Relaxed structures: Pnma ZrPtGe(001) on Fm-3m Cu(111)

3 cells of ZrPtGe(001) on 14 of Cu(111), with [100] along [2-31]; the film is strained by +0.0% and −3.1% in the plane and +1.5% along its normal. The learned potential PET-MAD placed the film on the substrate, for up to three pairs of terminations. DFT then relaxed up to 6 Å on each side of the interface, with the rest of the substrate held and the rest of the film rigid, and the same atoms of each slab alone.

The interface (84 Cu, 18 Ge, 18 Pt and 18 Zr atoms), relaxed in r2SCAN+rVV10:
138
Lattice="-1.262 6.5574 0 -11.3577 -2.1858 0 0 0 35.84" pbc="T T F"
Cu -10.095 -1.462 6.715
Cu -11.357 0.724 6.715
Cu -8.833 0.724 6.715
Cu -6.309 0.724 6.715
Cu -3.785 0.724 6.715
Cu -1.261 0.724 6.715
Cu -10.095 2.909 6.715
Cu -7.571 2.909 6.715
Cu -5.047 2.909 6.715
Cu -2.523 2.909 6.715
Cu -8.833 5.095 6.715
Cu -6.309 5.095 6.715
Cu -3.785 5.095 6.715
Cu -1.261 5.095 6.715
Cu -11.358 -0.734 8.743
Cu -8.834 -0.734 8.743
Cu -6.31 -0.734 8.743
Cu -10.096 1.452 8.743
Cu -7.572 1.452 8.743
Cu -5.048 1.452 8.743
Cu -2.524 1.452 8.743
Cu -11.358 3.638 8.743
Cu -8.834 3.638 8.743
Cu -6.31 3.638 8.743
Cu -3.786 3.638 8.743
Cu -1.262 3.638 8.743
Cu -5.048 5.824 8.743
Cu -2.524 5.824 8.743
Cu -11.353 -2.184 10.775
Cu -10.091 0.002 10.775
Cu -7.567 0.002 10.775
Cu -5.043 0.002 10.775
Cu -2.519 0.002 10.775
Cu -11.353 2.188 10.775
Cu -8.829 2.188 10.775
Cu -6.305 2.188 10.775
Cu -3.781 2.188 10.775
Cu -1.257 2.188 10.775
Cu -10.091 4.374 10.775
Cu -7.567 4.374 10.775
Cu -5.043 4.374 10.775
Cu -2.519 4.374 10.775
Cu -10.083 -1.44 12.804
Cu -6.324 0.73 12.833
Cu -3.775 0.725 12.831
Cu -1.254 0.743 12.809
Cu -11.329 0.762 12.813
Cu -10.075 2.905 12.846
Cu -7.574 2.906 12.846
Cu -5.047 2.9 12.815
Cu -2.508 2.897 12.802
Cu -8.838 5.094 12.847
Cu -6.316 5.103 12.828
Cu -3.793 5.088 12.809
Cu -1.267 5.106 12.783
Cu -8.832 0.742 12.877
Cu -11.333 -0.63 14.802
Cu -11.377 3.646 14.779
Cu -6.304 3.61 14.848
Cu -3.748 3.586 14.822
Cu -1.262 3.677 14.818
Cu -2.551 5.833 14.805
Cu -8.858 -0.701 14.906
Cu -6.315 -0.744 14.877
Cu -5.032 1.429 14.863
Cu -2.498 1.422 14.916
Cu -8.822 3.628 14.932
Cu -5.019 5.805 14.87
Cu -7.574 1.454 14.976
Cu -10.081 1.483 15.06
Cu -0.048 0.164 16.658
Cu -4.967 4.235 16.796
Cu -10.243 4.345 16.805
Cu -5.003 -0.048 16.851
Cu -1.286 2.311 16.873
Cu -2.543 4.438 16.876
Cu -7.548 -0.108 16.951
Cu -6.247 2.102 16.962
Cu -3.733 2.171 16.953
Cu -11.456 2.282 16.971
Cu -7.434 4.312 16.971
Cu -2.5 -0.02 17.158
Cu -10.142 0.073 17.298
Cu -8.815 2.261 17.275
Pt -9.055 4.567 18.922
Pt -5.462 5.299 18.929
Pt -1.57 5.844 18.875
Ge -4.654 1.254 19.029
Ge -8.395 0.521 19.124
Ge -0.735 1.848 19.104
Zr -3.039 3.517 19.491
Zr -10.645 2.098 19.595
Zr -6.913 2.857 19.572
Zr -10.007 -1.188 20.723
Zr -6.23 -0.413 20.735
Zr -2.473 0.262 20.674
Ge -5.22 4.525 21.231
Ge -1.456 5.269 21.249
Ge -9.028 3.832 21.266
Pt -4.739 2.011 21.534
Pt -0.965 2.731 21.539
Pt -8.533 1.293 21.586
Pt -10.797 2.81 22.646
Pt -7.003 3.557 22.64
Pt -3.216 4.27 22.642
Ge -10.314 0.286 23.073
Ge -6.509 1.034 23.086
Ge -2.735 1.745 23.059
Zr -8.052 -1.213 23.54
Zr -4.262 -0.496 23.522
Zr -0.483 0.234 23.526
Zr -8.683 2.06 24.619
Zr -4.897 2.789 24.619
Zr -1.111 3.518 24.619
Ge -10.934 3.559 25.073
Ge -7.148 4.288 25.073
Ge -3.362 5.016 25.073
Pt -10.156 -0.475 25.493
Pt -6.37 0.253 25.493
Pt -2.584 0.982 25.493
Pt -9.162 4.563 26.563
Pt -5.377 5.292 26.563
Pt -1.591 6.021 26.563
Ge -8.389 0.529 26.885
Ge -4.603 1.258 26.885
Ge -0.817 1.986 26.885
Zr -10.668 2.171 27.536
Zr -6.882 2.899 27.536
Zr -3.096 3.628 27.536
Zr -10.021 -1.205 28.506
Zr -6.235 -0.477 28.506
Zr -2.449 0.252 28.506
Pt -8.547 1.349 29.163
Pt -4.761 2.078 29.163
Pt -0.975 2.806 29.163
Ge -9.037 3.883 29.163
Ge -5.251 4.612 29.163
Ge -1.465 5.341 29.163

The strained slab of Pnma ZrPtGe(001) alone (18 Ge, 18 Pt and 18 Zr atoms), relaxed in r2SCAN+rVV10:
54
Lattice="-1.262 6.5574 0 -11.3577 -2.1858 0 0 0 24" pbc="T T F"
Ge -8.394 0.617 6.919
Ge -4.608 1.346 6.919
Ge -0.822 2.074 6.919
Pt -9.167 4.632 6.915
Pt -5.38 5.361 6.915
Pt -1.595 6.089 6.915
Zr -10.646 2.119 7.559
Zr -6.86 2.848 7.558
Zr -3.074 3.577 7.559
Zr -10.029 -1.086 8.571
Zr -6.243 -0.357 8.571
Zr -2.457 0.371 8.571
Ge -9.014 3.839 9.187
Ge -5.228 4.568 9.187
Ge -1.442 5.296 9.188
Pt -8.525 1.298 9.48
Pt -4.739 2.027 9.48
Pt -0.953 2.756 9.48
Pt -10.783 2.829 10.562
Pt -6.997 3.557 10.562
Pt -3.211 4.286 10.562
Ge -10.297 0.305 10.999
Ge -6.511 1.034 10.999
Ge -2.725 1.762 10.999
Zr -8.043 -1.202 11.449
Zr -4.257 -0.473 11.449
Zr -0.471 0.256 11.449
Zr -8.675 2.081 12.547
Zr -4.89 2.809 12.547
Zr -1.104 3.538 12.547
Ge -10.926 3.58 13.001
Ge -7.14 4.308 13.001
Ge -3.354 5.037 13.001
Pt -10.148 -0.455 13.42
Pt -6.362 0.274 13.42
Pt -2.576 1.002 13.42
Pt -9.155 4.584 14.491
Pt -5.369 5.312 14.491
Pt -1.583 6.041 14.491
Ge -8.381 0.55 14.813
Ge -4.595 1.278 14.813
Ge -0.809 2.007 14.813
Zr -10.66 2.191 15.464
Zr -6.875 2.92 15.464
Zr -3.089 3.648 15.464
Zr -10.013 -1.185 16.434
Zr -6.227 -0.456 16.434
Zr -2.441 0.272 16.434
Pt -8.54 1.37 17.091
Pt -4.754 2.098 17.091
Pt -0.968 2.827 17.091
Ge -9.029 3.904 17.091
Ge -5.244 4.632 17.091
Ge -1.458 5.361 17.091

The interface (84 Cu, 18 Ge, 18 Pt and 18 Zr atoms), relaxed in r2SCAN+rVV10:
138
Lattice="-1.262 6.5574 0 -11.3577 -2.1858 0 0 0 35.84" pbc="T T F"
Cu -10.095 -1.462 6.517
Cu -11.357 0.724 6.517
Cu -8.833 0.724 6.517
Cu -6.309 0.724 6.517
Cu -3.785 0.724 6.517
Cu -1.261 0.724 6.517
Cu -10.095 2.909 6.517
Cu -7.571 2.909 6.517
Cu -5.047 2.909 6.517
Cu -2.523 2.909 6.517
Cu -8.833 5.095 6.517
Cu -6.309 5.095 6.517
Cu -3.785 5.095 6.517
Cu -1.261 5.095 6.517
Cu -11.358 -0.734 8.545
Cu -8.834 -0.734 8.545
Cu -6.31 -0.734 8.545
Cu -10.096 1.452 8.545
Cu -7.572 1.452 8.545
Cu -5.048 1.452 8.545
Cu -2.524 1.452 8.545
Cu -11.358 3.638 8.545
Cu -8.834 3.638 8.545
Cu -6.31 3.638 8.545
Cu -3.786 3.638 8.545
Cu -1.262 3.638 8.545
Cu -5.048 5.824 8.545
Cu -2.524 5.824 8.545
Cu -11.353 -2.184 10.577
Cu -10.091 0.002 10.577
Cu -7.567 0.002 10.577
Cu -5.043 0.002 10.577
Cu -2.519 0.002 10.577
Cu -11.353 2.188 10.577
Cu -8.829 2.188 10.577
Cu -6.305 2.188 10.577
Cu -3.781 2.188 10.577
Cu -1.257 2.188 10.577
Cu -10.091 4.374 10.577
Cu -7.567 4.374 10.577
Cu -5.043 4.374 10.577
Cu -2.519 4.374 10.577
Cu -7.562 -1.444 12.599
Cu -11.313 0.693 12.602
Cu -8.805 0.743 12.615
Cu -6.285 0.758 12.636
Cu -10.127 2.896 12.591
Cu -7.562 2.919 12.604
Cu -5.059 2.905 12.61
Cu -2.525 2.898 12.593
Cu -6.294 5.119 12.619
Cu -3.784 5.128 12.618
Cu -1.287 5.111 12.614
Cu -10.097 -1.46 12.66
Cu -1.255 0.748 12.735
Cu -3.769 0.754 12.691
Cu -8.886 3.599 14.541
Cu -1.193 3.562 14.51
Cu -8.799 -0.69 14.641
Cu -6.299 -0.655 14.624
Cu -3.821 3.628 14.551
Cu -6.295 3.657 14.639
Cu -3.791 -0.701 14.707
Cu -10.043 1.399 14.675
Cu -7.548 1.492 14.704
Cu -11.396 3.58 14.66
Cu -5 1.473 14.823
Cu -2.551 5.781 14.762
Cu -11.309 -0.767 14.898
Cu -2.508 1.518 14.88
Cu -2.463 3.762 16.445
Cu -7.731 4.385 16.416
Cu -10.097 4.439 16.502
Cu -11.388 1.83 16.601
Cu -4.913 4.313 16.659
Cu -2.607 0.005 16.806
Cu -7.577 0.058 16.789
Cu -8.879 2.135 16.812
Cu -6.34 2.221 16.758
Cu -1.239 6.227 16.844
Cu -5.133 -0.087 16.89
Cu -1.154 1.882 17.146
Cu -10.037 -0.18 17.204
Cu -3.917 2.027 17.473
Pt -10.559 3.215 18.516
Pt -6.66 4.181 18.526
Pt -2.945 4.955 18.492
Pt -7.9 -0.932 19.127
Pt -11.413 -1.526 19.22
Pt -3.903 -0.115 19.218
Zr -6.259 1.248 19.495
Ge -4.599 3.548 19.506
Ge -8.435 3.013 19.583
Ge -0.977 4.45 19.717
Zr -2.315 2.085 19.887
Zr -10.001 0.731 19.955
Zr -10.627 4.093 21.211
Zr -6.803 4.8 21.188
Zr -3.12 5.549 21.22
Ge -7.802 -0.222 21.565
Ge -4.101 0.555 21.598
Ge -0.258 1.217 21.655
Pt -8.316 2.282 21.961
Pt -4.535 3.048 21.951
Pt -0.745 3.74 22.07
Pt -9.819 0.037 23.05
Pt -6.071 0.755 23.076
Pt -2.298 1.485 23.055
Ge -10.309 2.549 23.502
Ge -6.543 3.262 23.492
Ge -2.777 3.998 23.508
Zr -8.803 4.804 23.946
Zr -5.017 5.532 23.946
Zr -1.231 6.261 23.946
Zr -8.181 1.568 25.079
Zr -4.395 2.297 25.079
Zr -0.609 3.025 25.079
Ge -9.707 -0.697 25.455
Ge -5.921 0.032 25.455
Ge -2.136 0.76 25.455
Pt -10.467 3.258 25.949
Pt -6.681 3.987 25.949
Pt -2.896 4.715 25.949
Pt -7.679 -1.031 26.83
Pt -3.893 -0.303 26.83
Pt -0.108 0.426 26.83
Ge -8.443 2.917 27.616
Ge -4.657 3.646 27.616
Ge -0.871 4.375 27.616
Zr -9.971 0.662 27.875
Zr -6.186 1.391 27.875
Zr -2.4 2.119 27.875
Zr -10.648 4.17 28.712
Zr -6.862 4.899 28.712
Zr -3.076 5.628 28.712
Ge -7.825 -0.284 29.368
Ge -4.039 0.444 29.368
Ge -0.253 1.173 29.368

The strained slab of Pnma ZrPtGe(001) alone (18 Ge, 18 Pt and 18 Zr atoms), relaxed in r2SCAN+rVV10:
54
Lattice="-1.262 6.5574 0 -11.3577 -2.1858 0 0 0 24" pbc="T T F"
Pt -10.508 3.569 6.569
Pt -6.719 4.297 6.569
Pt -2.934 5.028 6.569
Ge -8.374 2.685 7.147
Ge -4.586 3.413 7.147
Ge -0.802 4.14 7.147
Pt -7.683 -0.901 7.407
Pt -3.899 -0.172 7.407
Pt -0.11 0.558 7.407
Zr -9.942 0.64 8.049
Zr -6.157 1.37 8.049
Zr -2.37 2.096 8.049
Zr -10.596 4.035 9.151
Zr -6.81 4.764 9.151
Zr -3.024 5.492 9.151
Ge -7.814 -0.219 9.749
Ge -4.028 0.51 9.749
Ge -0.242 1.238 9.749
Pt -8.314 2.376 9.863
Pt -4.528 3.105 9.862
Pt -0.742 3.833 9.862
Pt -9.832 0.067 11.115
Pt -6.046 0.796 11.115
Pt -2.26 1.525 11.115
Ge -10.309 2.543 11.518
Ge -6.523 3.272 11.518
Ge -2.737 4 11.518
Zr -8.778 4.793 11.993
Zr -4.992 5.522 11.993
Zr -1.206 6.251 11.993
Zr -8.156 1.558 13.126
Zr -4.37 2.287 13.126
Zr -0.584 3.015 13.126
Ge -9.682 -0.707 13.502
Ge -5.896 0.021 13.502
Ge -2.111 0.75 13.502
Pt -10.442 3.248 13.996
Pt -6.656 3.977 13.996
Pt -2.87 4.705 13.996
Pt -7.654 -1.041 14.877
Pt -3.868 -0.313 14.877
Pt -0.083 0.416 14.877
Ge -8.418 2.907 15.663
Ge -4.632 3.636 15.663
Ge -0.846 4.364 15.663
Zr -9.946 0.652 15.922
Zr -6.16 1.381 15.922
Zr -2.374 2.109 15.922
Zr -10.623 4.16 16.759
Zr -6.837 4.889 16.759
Zr -3.051 5.617 16.759
Ge -7.8 -0.294 17.415
Ge -4.014 0.434 17.415
Ge -0.228 1.163 17.415

The interface (84 Cu, 18 Ge, 18 Pt and 18 Zr atoms), relaxed in r2SCAN+rVV10:
138
Lattice="-1.262 6.5574 0 -11.3577 -2.1858 0 0 0 35.84" pbc="T T F"
Cu -10.095 -1.462 6.552
Cu -11.357 0.724 6.552
Cu -8.833 0.724 6.552
Cu -6.309 0.724 6.552
Cu -3.785 0.724 6.552
Cu -1.261 0.724 6.552
Cu -10.095 2.909 6.552
Cu -7.571 2.909 6.552
Cu -5.047 2.909 6.552
Cu -2.523 2.909 6.552
Cu -8.833 5.095 6.552
Cu -6.309 5.095 6.552
Cu -3.785 5.095 6.552
Cu -1.261 5.095 6.552
Cu -11.358 -0.734 8.58
Cu -8.834 -0.734 8.58
Cu -6.31 -0.734 8.58
Cu -10.096 1.452 8.58
Cu -7.572 1.452 8.58
Cu -5.048 1.452 8.58
Cu -2.524 1.452 8.58
Cu -11.358 3.638 8.58
Cu -8.834 3.638 8.58
Cu -6.31 3.638 8.58
Cu -3.786 3.638 8.58
Cu -1.262 3.638 8.58
Cu -5.048 5.824 8.58
Cu -2.524 5.824 8.58
Cu -11.353 -2.184 10.612
Cu -10.091 0.002 10.612
Cu -7.567 0.002 10.612
Cu -5.043 0.002 10.612
Cu -2.519 0.002 10.612
Cu -11.353 2.188 10.612
Cu -8.829 2.188 10.612
Cu -6.305 2.188 10.612
Cu -3.781 2.188 10.612
Cu -1.257 2.188 10.612
Cu -10.091 4.374 10.612
Cu -7.567 4.374 10.612
Cu -5.043 4.374 10.612
Cu -2.519 4.374 10.612
Cu -6.313 0.684 12.637
Cu -3.761 0.741 12.613
Cu -5.059 2.912 12.621
Cu -2.507 2.931 12.647
Cu -3.758 5.117 12.629
Cu -10.089 -1.454 12.692
Cu -11.368 0.736 12.655
Cu -8.847 0.714 12.663
Cu -1.26 0.734 12.662
Cu -10.096 2.928 12.702
Cu -7.593 2.896 12.673
Cu -8.809 5.081 12.706
Cu -6.303 5.082 12.67
Cu -1.244 5.123 12.688
Cu -3.736 -0.658 14.62
Cu -5.038 1.41 14.582
Cu -3.818 3.679 14.61
Cu -8.764 -0.766 14.736
Cu -11.413 -0.724 14.696
Cu -10.126 1.435 14.688
Cu -7.535 1.362 14.658
Cu -2.52 1.516 14.705
Cu -6.327 3.564 14.704
Cu -1.272 3.707 14.73
Cu -6.2 -0.818 14.82
Cu -8.827 3.594 14.85
Cu -11.37 3.692 14.82
Cu -2.52 5.891 14.762
Cu -5.163 4.602 16.549
Cu -10.16 -0.202 16.632
Cu -6.228 1.921 16.646
Cu -3.917 2.225 16.579
Cu -8.741 1.744 16.694
Cu -2.764 4.449 16.672
Cu -11.258 2.186 16.806
Cu -1.319 2.288 16.822
Cu -7.361 -0.279 16.868
Cu -2.631 0.152 16.856
Cu -10.139 4.382 16.927
Cu -7.56 4.066 17.058
Cu -0.115 0.002 17.192
Cu -4.978 -0.207 17.889
Ge -5.478 3.472 18.527
Ge -9.289 2.906 18.621
Ge -1.56 4.277 18.611
Zr -10.72 0.509 19.077
Zr -7.085 1.313 19.118
Zr -3.128 2.009 19.06
Zr -3.819 5.277 19.832
Zr -11.381 3.817 20.013
Zr -7.62 4.587 19.98
Ge -8.602 -0.518 20.44
Ge -4.811 0.239 20.375
Ge -1.01 0.926 20.374
Pt -9.099 2.062 21.034
Pt -5.304 2.784 20.953
Pt -1.506 3.501 21.018
Pt -3.038 1.234 21.941
Pt -10.62 -0.219 21.969
Pt -6.822 0.518 21.962
Ge -3.553 3.859 22.333
Ge -11.122 2.384 22.404
Ge -7.317 3.119 22.373
Zr -9.582 4.626 22.836
Zr -5.795 5.367 22.794
Zr -2.018 6.091 22.808
Zr -8.939 1.294 23.923
Zr -5.148 2.029 23.911
Zr -1.383 2.75 23.921
Ge -10.471 -0.962 24.403
Ge -6.685 -0.233 24.403
Ge -2.899 0.496 24.403
Pt -11.253 3.105 24.785
Pt -7.467 3.833 24.785
Pt -3.681 4.562 24.785
Pt -8.478 -1.101 26.028
Pt -4.692 -0.372 26.028
Pt -0.906 0.356 26.028
Ge -9.252 2.897 26.167
Ge -5.466 3.625 26.167
Ge -1.68 4.354 26.167
Zr -10.77 0.583 26.745
Zr -6.984 1.311 26.745
Zr -3.198 2.04 26.745
Zr -11.378 3.742 27.891
Zr -7.592 4.471 27.891
Zr -3.806 5.199 27.891
Pt -9.113 2.183 28.499
Pt -5.327 2.911 28.499
Pt -1.541 3.64 28.499
Ge -8.552 -0.743 28.707
Ge -4.766 -0.014 28.707
Ge -0.98 0.715 28.707
Pt -10.676 0.099 29.343
Pt -6.89 0.828 29.343
Pt -3.104 1.556 29.343

The strained slab of Pnma ZrPtGe(001) alone (18 Ge, 18 Pt and 18 Zr atoms), relaxed in r2SCAN+rVV10:
54
Lattice="-1.262 6.5574 0 -11.3577 -2.1858 0 0 0 24" pbc="T T F"
Ge -9.229 2.851 6.622
Ge -5.443 3.58 6.622
Ge -1.657 4.308 6.622
Zr -10.781 0.716 7.199
Zr -6.995 1.445 7.198
Zr -3.209 2.174 7.198
Zr -11.368 3.771 8.1
Zr -7.583 4.5 8.099
Zr -3.797 5.228 8.099
Ge -8.584 -0.498 8.337
Ge -4.798 0.231 8.34
Ge -1.012 0.958 8.336
Pt -9.075 2.055 9.107
Pt -5.29 2.783 9.106
Pt -1.504 3.512 9.107
Pt -10.6 -0.222 10.015
Pt -6.815 0.506 10.015
Pt -3.028 1.235 10.015
Ge -11.1 2.376 10.49
Ge -7.314 3.104 10.49
Ge -3.528 3.833 10.49
Zr -9.576 4.659 10.829
Zr -5.79 5.388 10.829
Zr -2.004 6.117 10.828
Zr -8.929 1.296 12.004
Zr -5.143 2.024 12.004
Zr -1.357 2.753 12.004
Ge -10.459 -0.955 12.481
Ge -6.673 -0.226 12.481
Ge -2.887 0.502 12.481
Pt -11.24 3.112 12.863
Pt -7.454 3.84 12.863
Pt -3.668 4.569 12.863
Pt -8.465 -1.094 14.107
Pt -4.679 -0.365 14.107
Pt -0.894 0.364 14.107
Ge -9.239 2.904 14.245
Ge -5.453 3.632 14.245
Ge -1.667 4.361 14.245
Zr -10.757 0.59 14.823
Zr -6.972 1.318 14.823
Zr -3.186 2.047 14.823
Zr -11.365 3.749 15.969
Zr -7.579 4.478 15.969
Zr -3.793 5.206 15.969
Pt -9.101 2.19 16.577
Pt -5.315 2.918 16.577
Pt -1.529 3.647 16.577
Ge -8.539 -0.736 16.785
Ge -4.753 -0.007 16.785
Ge -0.968 0.722 16.785
Pt -10.664 0.106 17.421
Pt -6.878 0.835 17.421
Pt -3.092 1.563 17.421
